Relaxed structures from a DFT study of interstitial Mg at the threading screw (c-type) dislocation in GaN (P63mc)

They can include metastable forms and reference structures, such as a clean host or a free molecule. Learned potentials proposed many of the starting structures, and made any amorphous part.

The defect in the dipole's cell (Ga336MgN336), relaxed in r2SCAN:
673
Lattice="17.5781 -19.2567 2.5678 20.6375 19.2567 -2.5087 0 0 10.3674" pbc="T T T"
N 16.975 10.515 -1.357
N 15.391 13.271 -1.425
N 20.152 10.534 -1.251
N 23.318 10.564 -1.297
N 24.897 13.341 -1.286
N 18.57 13.28 -1.214
N 21.731 13.317 -1.166
N 20.13 16.071 -0.962
N 23.296 16.096 -0.993
Ga 13.753 8.681 -0.933
Ga 26.508 8.763 -0.858
Ga 15.352 11.428 -0.824
Ga 15.348 5.938 -0.668
Ga 24.918 5.997 -0.654
Ga 16.946 8.686 -0.696
Ga 23.329 8.73 -0.657
Ga 24.921 11.492 -0.721
Ga 20.142 8.703 -0.601
Ga 18.547 11.433 -0.634
Ga 21.734 11.465 -0.599
Ga 16.957 14.165 -0.609
Ga 18.546 5.953 -0.513
Ga 21.737 5.971 -0.506
Ga 20.135 14.2 -0.473
Ga 23.322 14.226 -0.509
Ga 16.959 3.207 -0.331
Ga 20.151 3.219 -0.278
Ga 23.333 3.24 -0.337
Ga 18.528 16.938 -0.265
N 4.243 3.235 -0.247
Ga 21.708 16.962 -0.232
Ga 12.199 0.463 0.02
Ga 15.389 0.467 -0.009
Ga 18.574 0.469 0.002
Ga 21.746 0.479 0.008
Ga 24.891 0.51 -0.024
N 7.491 3.223 0.059
N 32.854 3.251 0.139
N 9.262 0.39 0.236
Ga 2.627 2.286 0.236
Ga 23.382 -2.27 0.365
Ga 5.823 2.283 0.356
Ga 34.477 2.256 0.426
Ga 13.829 -2.276 0.487
N 9.05 5.934 0.496
N 31.246 5.988 0.545
Ga 26.556 -2.261 0.574
Ga 31.282 2.232 0.71
N 29.622 3.224 0.75
N 10.618 8.678 0.68
Ga 24.975 -5.036 0.761
N 8.948 -3.131 0.784
N 10.739 3.203 0.803
N 29.661 8.748 0.775
N 7.431 -5.905 0.932
Ga 12.248 -5.007 0.921
Ga 10.636 -2.234 0.944
Ga 9.048 2.381 0.871
Ga 7.389 5.022 0.871
Ga 32.889 5.05 0.934
N 12.223 5.928 0.962
N 28.073 5.98 0.991
N 13.795 8.673 1.022
Ga 28.137 -5.061 1.144
N 31.407 -3.204 1.082
Ga 8.982 7.761 1.14
N 26.487 8.744 1.096
N 15.396 11.407 1.128
Ga 10.654 -7.745 1.166
N 24.901 11.503 1.234
N 5.814 -3.154 1.32
N 15.376 5.905 1.289
N 24.914 5.953 1.302
N 16.97 8.665 1.258
N 23.32 8.717 1.297
N 18.572 11.421 1.318
N 17.016 14.134 1.342
Ga 29.743 -7.814 1.419
Ga 9.065 -4.968 1.376
Ga 29.703 -2.328 1.417
N 13.803 3.127 1.432
N 26.525 3.166 1.373
Ga 10.583 5.013 1.385
Ga 29.725 5.042 1.39
N 18.559 5.919 1.442
N 21.74 5.937 1.448
N 20.149 8.685 1.352
N 21.733 11.471 1.355
N 23.313 14.254 1.445
Ga 7.476 -7.748 1.518
N 34.565 -3.225 1.463
Ga 12.164 7.769 1.523
N 20.15 14.221 1.481
Ga 31.336 -5.066 1.645
N 16.979 3.157 1.626
N 23.346 3.178 1.62
Ga 28.118 7.823 1.587
Ga 13.759 10.511 1.623
N 7.162 -0.365 1.667
N 28.22 0.344 1.655
N 20.163 3.171 1.678
Ga 26.525 10.579 1.735
N 18.564 16.974 1.692
N 21.721 17.001 1.723
Ga 5.876 -5.019 1.792
N 32.967 -0.463 1.832
N 4.163 -0.387 1.807
Ga 26.542 5.054 1.85
Ga 15.351 7.766 1.826
Ga 15.377 13.225 1.802
Ga 7.398 -2.245 1.894
N 1.027 -0.411 1.851
N 36.087 -0.426 1.904
N 15.418 0.391 1.947
N 24.967 0.409 1.938
Ga 28.177 2.291 1.872
Ga 13.754 5.017 1.86
Ga 24.937 7.811 1.868
Ga 16.958 10.504 1.874
Ga 23.341 10.557 1.933
Ga 24.932 13.324 1.943
N 29.481 -0.387 1.964
N 12.253 0.286 1.975
N 18.594 0.414 1.958
N 21.777 0.421 1.965
Ga 18.552 7.776 1.99
Ga 21.748 7.793 2.005
Ga 20.156 10.522 1.982
Ga 18.574 13.234 2.023
Ga 32.954 -2.374 2.098
Ga 12.232 2.215 2.051
Ga 16.956 5.032 2.091
Ga 23.348 5.054 2.095
Ga 21.744 13.293 2.064
Ga 4.249 -2.275 2.189
N 2.612 2.352 2.193
Ga 20.154 5.043 2.162
Ga 23.327 16.058 2.235
N 15.398 -16.026 2.328
N 18.606 -16.023 2.259
N 17.021 -2.336 2.279
N 20.21 -2.328 2.256
N 23.404 -2.331 2.325
Ga 8.806 0.345 2.312
Ga 15.386 2.284 2.313
Ga 24.958 2.31 2.285
N 5.8 2.381 2.305
Ga 20.145 16.029 2.266
N 13.841 -2.358 2.438
Ga 18.571 2.295 2.394
Ga 21.763 2.304 2.394
N 34.441 2.332 2.389
N 17 -13.287 2.524
N 20.207 -13.289 2.518
N 18.616 -5.069 2.486
N 21.808 -5.07 2.524
Ga 31.361 0.354 2.544
N 18.608 -10.549 2.616
N 17.016 -7.805 2.641
N 20.212 -7.811 2.617
N 15.424 -5.074 2.592
N 26.621 -2.376 2.552
Ga 2.6 0.462 2.591
Ga 5.715 0.475 2.587
N 13.805 -13.266 2.707
N 23.419 -13.303 2.69
N 21.811 -10.556 2.684
N 15.411 -10.537 2.71
N 23.407 -7.818 2.745
N 24.996 -5.076 2.717
Ga 17.01 -0.453 2.699
Ga 26.549 -0.457 2.698
Ga 20.186 -0.448 2.698
Ga 23.368 -0.44 2.719
Ga 34.505 0.428 2.668
Ga 37.661 0.449 2.661
Ga 17.014 -16.976 2.811
N 13.819 -7.803 2.815
Ga 13.849 -0.457 2.754
N 8.963 2.271 2.828
N 31.246 2.251 2.772
N 7.418 5.054 2.824
N 25.008 -10.578 2.907
N 12.207 -10.518 2.948
N 12.237 -5.081 2.873
N 10.682 -2.417 2.904
N 32.839 5.065 2.881
N 26.584 -7.852 3.013
Ga 18.618 -3.201 2.977
Ga 21.798 -3.197 3.004
Ga 4.196 3.209 2.98
Ga 18.604 -14.224 3.073
N 10.614 -7.756 3.122
N 28.157 -5.176 3.097
Ga 15.448 -3.205 3.072
Ga 10.719 -0.531 3.109
N 9.029 7.754 3.098
Ga 15.42 -14.226 3.16
Ga 21.787 -14.228 3.151
Ga 20.198 -11.471 3.246
Ga 17.031 -5.955 3.211
Ga 20.206 -5.956 3.18
Ga 24.978 -3.191 3.161
Ga 17.017 -11.469 3.256
Ga 18.614 -8.713 3.264
Ga 21.791 -8.718 3.32
Ga 23.379 -5.96 3.297
N 9.013 -4.981 3.336
N 29.818 -2.716 3.325
Ga 7.373 3.175 3.272
Ga 32.838 3.17 3.3
N 10.627 4.963 3.346
Ga 23.376 -11.484 3.4
Ga 13.836 -11.448 3.426
Ga 15.436 -8.707 3.361
N 29.784 -7.838 3.374
Ga 13.858 -5.962 3.398
Ga 12.306 -3.232 3.373
N 29.652 5.019 3.35
Ga 24.959 -8.744 3.527
N 7.436 -7.742 3.475
N 12.206 7.738 3.481
N 28.075 7.808 3.539
Ga 12.244 -8.686 3.598
Ga 26.52 -6.018 3.583
N 31.416 -5.136 3.592
Ga 28.097 -3.366 3.648
N 13.794 10.509 3.579
Ga 10.657 -11.444 3.73
Ga 10.659 -5.919 3.743
Ga 8.978 5.914 3.721
N 26.492 10.575 3.689
Ga 28.147 -8.741 3.848
N 5.847 -4.972 3.75
N 28 2.245 3.841
N 13.8 4.977 3.817
N 26.478 5.038 3.804
Ga 31.291 5.962 3.772
N 15.382 7.75 3.782
N 24.905 7.802 3.821
N 16.973 10.518 3.827
N 15.386 13.279 3.757
Ga 9.067 -8.676 3.929
N 7.43 -2.165 3.852
Ga 29.532 -0.949 3.856
N 18.561 7.768 3.943
Ga 10.572 8.682 3.909
N 20.151 10.536 3.935
N 23.321 10.559 3.886
N 24.899 13.334 3.897
Ga 29.747 -6.007 3.993
Ga 9.081 -3.155 3.989
N 33.078 -2.476 4.023
N 12.244 2.174 3.995
Ga 10.564 3.131 3.996
Ga 29.668 3.198 4.012
N 16.974 5.004 4.045
N 23.319 5.033 4.047
N 21.736 7.785 3.958
Ga 29.704 8.739 4.002
N 18.561 13.288 3.977
N 21.73 13.316 4.018
N 4.257 -2.229 4.144
N 20.15 5.02 4.115
Ga 7.48 -5.918 4.16
N 24.895 2.276 4.237
Ga 12.156 5.92 4.189
Ga 28.112 5.983 4.206
N 20.125 16.073 4.221
N 23.295 16.094 4.191
Ga 31.373 -3.326 4.32
N 31.335 -0.418 4.279
N 15.389 2.243 4.267
N 18.568 2.261 4.348
N 21.741 2.27 4.348
Ga 13.753 8.682 4.25
Ga 26.522 8.741 4.32
Ga 15.349 11.434 4.357
Ga 5.897 -3.169 4.545
N 2.642 0.502 4.543
N 5.846 0.536 4.519
Ga 15.349 5.938 4.516
Ga 24.931 5.986 4.529
Ga 16.946 8.688 4.488
Ga 23.335 8.725 4.527
Ga 24.926 11.483 4.461
N 34.493 0.475 4.617
N 37.674 0.492 4.616
Ga 26.521 3.253 4.598
Ga 20.143 8.704 4.584
Ga 18.544 11.438 4.552
Ga 21.736 11.463 4.585
Ga 16.942 14.177 4.587
Ga 34.595 -3.349 4.716
N 13.78 -0.506 4.71
N 16.983 -0.49 4.653
N 20.166 -0.485 4.652
N 23.324 -0.485 4.672
N 26.408 -0.501 4.662
Ga 13.747 3.193 4.655
Ga 18.548 5.953 4.67
Ga 21.742 5.97 4.677
Ga 20.133 14.201 4.711
Ga 23.323 14.223 4.674
N 16.997 -16.917 4.771
Ga 23.338 3.237 4.845
N 18.604 -3.226 4.932
Ga 7.504 -0.4 4.905
Ga 28.003 0.51 4.866
N 4.24 3.237 4.937
Ga 16.96 3.207 4.853
Ga 20.153 3.219 4.905
Ga 18.521 16.94 4.916
N 18.598 -14.176 5.027
N 15.397 -3.227 5.028
N 21.806 -3.229 4.961
Ga 33.051 -0.734 4.964
Ga 4.255 -0.447 5.041
Ga 21.705 16.962 4.953
N 15.399 -14.185 5.116
N 21.795 -14.171 5.104
N 20.212 -5.968 5.134
N 25.011 -3.234 5.124
Ga 1.056 -0.463 5.079
Ga 36.096 -0.484 5.127
N 10.464 -0.402 5.09
N 17.003 -11.443 5.21
N 20.204 -11.443 5.199
N 18.609 -8.705 5.217
N 17.008 -5.963 5.165
Ga 12.199 0.462 5.204
Ga 15.39 0.466 5.175
Ga 18.575 0.468 5.186
Ga 21.747 0.479 5.193
Ga 24.893 0.507 5.161
N 7.49 3.224 5.243
N 15.406 -8.697 5.314
N 21.811 -8.713 5.274
N 23.414 -5.977 5.254
N 12.17 -3.197 5.336
N 32.794 3.336 5.282
N 23.405 -11.46 5.354
N 13.803 -11.436 5.378
N 13.799 -5.952 5.354
N 9.262 0.39 5.419
Ga 2.622 2.287 5.42
Ga 18.593 -16.053 5.489
N 25.008 -8.737 5.483
N 26.605 -5.989 5.542
Ga 17.013 -2.282 5.508
Ga 20.199 -2.281 5.484
Ga 5.821 2.284 5.539
Ga 15.405 -16.067 5.565
N 12.202 -8.687 5.554
N 28.225 -3.218 5.619
Ga 23.383 -2.272 5.552
Ga 34.397 2.283 5.608
Ga 20.189 -13.3 5.747
N 10.61 -11.449 5.686
N 10.593 -5.92 5.702
Ga 18.615 -5.033 5.716
Ga 13.829 -2.278 5.67
Ga 30.675 0.529 5.699
N 9.05 5.938 5.68
N 31.223 6.027 5.733
Ga 17.007 -13.303 5.753
Ga 18.606 -10.545 5.847
N 28.196 -8.747 5.806
Ga 20.204 -7.791 5.847
Ga 15.431 -5.031 5.823
Ga 21.798 -5.035 5.754
Ga 26.558 -2.261 5.766
Ga 13.83 -13.297 5.923
Ga 23.372 -13.311 5.918
Ga 21.79 -10.551 5.914
Ga 15.426 -10.538 5.937
N 9.023 -8.683 5.885
Ga 17.022 -7.785 5.871
Ga 24.975 -5.035 5.947
N 10.62 8.688 5.865
Ga 13.837 -7.778 6.045
Ga 23.387 -7.799 5.975
N 29.788 -5.981 5.952
N 8.948 -3.135 5.968
N 10.738 3.206 5.987
N 29.461 3.422 5.96
N 29.65 8.769 5.958
Ga 24.974 -10.571 6.137
N 7.432 -5.913 6.116
Ga 12.247 -5.011 6.105
Ga 10.636 -2.236 6.128
Ga 9.048 2.382 6.054
Ga 7.39 5.025 6.055
Ga 32.9 5.125 6.103
N 12.223 5.932 6.145
Ga 12.242 -10.528 6.174
Ga 26.562 -7.811 6.247
N 28.002 6.062 6.155
N 13.795 8.681 6.205
Ga 10.653 -7.753 6.348
Ga 28.142 -5.043 6.336
N 31.36 -3.186 6.266
Ga 31.213 2.699 6.253
Ga 8.985 7.767 6.324
N 26.461 8.774 6.273
N 15.393 11.426 6.311
N 16.967 8.673 6.441
N 24.89 11.514 6.415
N 5.814 -3.157 6.503
N 15.375 5.908 6.473
N 24.893 5.969 6.483
N 20.142 8.696 6.536
N 23.31 8.726 6.48
N 18.559 11.446 6.504
N 21.726 11.477 6.538
N 16.984 14.201 6.536
Ga 29.74 -7.813 6.602
Ga 9.065 -4.972 6.559
N 13.803 3.129 6.616
N 26.478 3.195 6.553
Ga 10.583 5.015 6.568
Ga 29.647 5.194 6.607
N 18.556 5.923 6.625
N 21.732 5.943 6.631
N 23.307 14.258 6.628
Ga 7.478 -7.756 6.701
N 34.535 -3.208 6.672
Ga 29.705 -2.291 6.694
Ga 12.165 7.774 6.706
N 20.142 14.229 6.663
Ga 31.331 -5.057 6.813
N 7.162 -0.366 6.85
N 28.193 0.377 6.843
N 16.977 3.158 6.809
N 23.334 3.183 6.802
Ga 28.088 7.875 6.773
Ga 13.76 10.52 6.806
N 32.898 -0.418 6.92
N 20.159 3.173 6.861
Ga 26.513 10.598 6.92
N 18.56 16.988 6.868
N 21.716 17.002 6.907
Ga 5.877 -5.023 6.976
N 1.024 -0.41 7.034
N 4.162 -0.388 6.991
Ga 13.754 5.019 7.043
Ga 26.518 5.081 7.037
Ga 15.35 7.77 7.01
Ga 15.371 13.242 6.991
Ga 7.397 -2.247 7.077
N 36.084 -0.42 7.083
N 29.518 -0.307 7.084
N 15.419 0.392 7.13
N 18.595 0.415 7.141
N 21.78 0.422 7.149
N 24.98 0.415 7.124
Ga 28.122 2.348 7.082
Ga 24.926 7.824 7.051
Ga 16.954 10.513 7.058
Ga 23.334 10.564 7.116
Ga 24.926 13.331 7.127
N 12.254 0.287 7.159
Ga 12.231 2.217 7.234
Ga 18.548 7.781 7.173
Ga 21.741 7.8 7.188
Ga 20.146 10.535 7.164
Ga 18.552 13.268 7.203
Ga 21.736 13.299 7.247
Ga 32.908 -2.301 7.28
Ga 16.954 5.034 7.274
Ga 20.149 5.045 7.345
Ga 23.338 5.059 7.278
N 18.594 -16.025 7.445
Ga 4.249 -2.277 7.373
N 20.214 -2.327 7.44
N 2.608 2.351 7.376
Ga 20.133 16.034 7.45
Ga 23.322 16.06 7.419
N 15.364 -16.033 7.526
N 17.023 -2.335 7.462
N 23.416 -2.328 7.51
Ga 8.805 0.345 7.495
Ga 15.385 2.285 7.497
Ga 24.942 2.318 7.472
N 5.798 2.38 7.488
N 13.842 -2.357 7.622
Ga 18.569 2.296 7.577
Ga 21.757 2.306 7.578
N 34.39 2.35 7.575
N 16.997 -13.288 7.708
N 20.206 -13.289 7.702
N 18.62 -5.068 7.669
N 21.815 -5.068 7.709
N 26.647 -2.351 7.744
N 18.609 -10.548 7.8
N 17.019 -7.802 7.823
N 20.215 -7.809 7.801
N 15.426 -5.072 7.776
Ga 34.496 0.415 7.826
Ga 2.599 0.461 7.774
Ga 5.715 0.474 7.771
Ga 37.66 0.45 7.849
N 23.42 -13.298 7.875
N 13.814 -13.236 7.877
N 21.813 -10.553 7.868
N 15.417 -10.527 7.889
N 23.413 -7.811 7.93
N 25.01 -5.063 7.902
Ga 13.85 -0.456 7.938
Ga 17.011 -0.452 7.882
Ga 20.189 -0.447 7.882
Ga 23.375 -0.437 7.901
Ga 26.566 -0.443 7.912
Ga 16.995 -16.976 7.996
N 13.82 -7.798 7.998
N 8.963 2.27 8.011
N 7.419 5.054 8.008
N 25.014 -10.565 8.092
N 12.208 -10.505 8.13
N 12.237 -5.078 8.056
N 10.682 -2.415 8.088
Mg 31.686 0.796 8.06
N 32.876 5.189 8.059
N 26.602 -7.817 8.201
Ga 18.621 -3.199 8.16
Ga 21.806 -3.195 8.188
N 31.196 2.714 8.156
Ga 4.194 3.208 8.163
Ga 15.412 -14.221 8.341
Ga 18.601 -14.224 8.256
Ga 21.787 -14.225 8.335
N 10.613 -7.749 8.305
N 28.205 -5.075 8.294
Ga 15.449 -3.203 8.255
Ga 25 -3.181 8.346
Ga 10.719 -0.529 8.292
N 9.03 7.754 8.282
Ga 17.017 -11.467 8.439
Ga 20.2 -11.47 8.43
Ga 18.616 -8.712 8.447
Ga 17.034 -5.952 8.394
Ga 20.211 -5.954 8.363
Ga 15.44 -8.699 8.543
Ga 21.796 -8.714 8.504
Ga 23.391 -5.953 8.481
N 9.012 -4.977 8.52
Ga 7.373 3.174 8.455
N 10.627 4.963 8.529
Ga 23.381 -11.478 8.584
Ga 13.843 -11.425 8.607
N 29.788 -7.816 8.559
Ga 13.859 -5.958 8.581
Ga 12.306 -3.229 8.556
N 29.929 -2.445 8.643
Ga 32.909 3.351 8.572
N 29.596 5.164 8.555
Ga 24.973 -8.726 8.709
N 7.43 -7.732 8.658
N 12.206 7.738 8.664
N 28.053 7.857 8.728
Ga 12.245 -8.674 8.781
Ga 26.558 -5.968 8.761
N 31.419 -5.095 8.767
N 13.796 10.508 8.762
Ga 10.652 -11.409 8.915
Ga 10.658 -5.913 8.927
N 5.843 -4.969 8.934
Ga 28.196 -3.24 8.852
Ga 8.978 5.914 8.904
N 26.483 10.594 8.874
Ga 28.152 -8.729 9.033
N 7.429 -2.164 9.036
N 27.99 2.31 9.02
N 13.8 4.977 9
N 26.463 5.066 8.993
Ga 31.288 6.01 8.956
N 15.382 7.749 8.965
N 24.897 7.814 9.006
Ga 9.063 -8.66 9.114
N 18.561 7.767 9.126
N 21.733 7.787 9.141
Ga 10.573 8.681 9.092
Ga 29.757 -5.983 9.179
Ga 9.081 -3.152 9.172
N 33.006 -2.27 9.231
Ga 29.814 -0.601 9.2
N 12.243 2.175 9.178
Ga 10.564 3.131 9.18
Ga 29.639 3.331 9.17
N 16.973 5.003 9.228
N 23.312 5.037 9.231
Ga 29.699 8.758 9.187
Ga 7.478 -5.911 9.344
N 4.254 -2.228 9.328
N 20.147 5.02 9.298
N 24.888 2.284 9.424
Ga 12.155 5.919 9.373
Ga 28.081 6.041 9.406
Ga 31.408 -3.308 9.519
N 15.388 2.244 9.45
N 18.566 2.261 9.531
N 21.737 2.272 9.532
Ga 5.896 -3.167 9.729
N 2.644 0.502 9.726
N 5.847 0.535 9.703
N 16.983 -0.489 9.837
N 20.165 -0.484 9.835
N 34.509 0.483 9.796
N 37.678 0.492 9.802
Ga 13.746 3.194 9.838
Ga 26.511 3.27 9.78
Ga 34.539 -3.25 9.881
N 13.78 -0.504 9.893
N 23.322 -0.483 9.853
N 26.413 -0.487 9.866
N 16.988 -16.916 9.954
N 31.329 0.433 9.984
Ga 28.032 0.519 10.044
N 18.604 -3.225 10.115
N 21.806 -3.228 10.144
Ga 7.505 -0.4 10.089
N 18.599 -14.176 10.21
N 15.397 -3.224 10.211
Ga 4.256 -0.447 10.225
N 15.399 -14.175 10.298
N 21.795 -14.171 10.288
N 17.011 -5.958 10.348
N 20.213 -5.967 10.317
N 25.01 -3.233 10.306
Ga 1.058 -0.464 10.263
Ga 32.929 -0.53 10.261
Ga 36.092 -0.483 10.311
N 10.464 -0.401 10.273
N 17.006 -11.439 10.393
N 20.205 -11.443 10.382
N 18.61 -8.703 10.4
N 23.415 -5.976 10.437
N 23.405 -11.46 10.537
N 15.413 -8.682 10.497
N 21.812 -8.713 10.457
N 13.801 -5.946 10.537
N 12.17 -3.194 10.519
N 13.819 -11.394 10.561
Ga 15.396 -16.063 10.737
Ga 18.59 -16.052 10.671
N 12.204 -8.671 10.737
N 25.008 -8.737 10.664
N 26.606 -5.99 10.717
Ga 17.013 -2.28 10.692
Ga 20.199 -2.279 10.667
N 28.222 -3.229 10.795
Ga 17.012 -13.301 10.936
Ga 20.19 -13.3 10.931
N 10.609 -11.407 10.871
N 10.593 -5.913 10.886
Ga 18.616 -5.031 10.899
Ga 21.798 -5.035 10.937
Ga 18.609 -10.544 11.03
N 28.198 -8.746 10.989
Ga 20.206 -7.79 11.031
Ga 15.433 -5.027 11.007
Ga 23.372 -13.312 11.101
Ga 13.865 -13.239 11.12
Ga 21.791 -10.551 11.097
Ga 15.44 -10.518 11.124
N 9.02 -8.665 11.069
Ga 17.027 -7.778 11.056
N 29.797 -5.979 11.136
Ga 13.841 -7.77 11.229
Ga 23.388 -7.799 11.158
Ga 24.974 -10.572 11.319
Ga 12.247 -10.508 11.36
Ga 26.56 -7.814 11.426
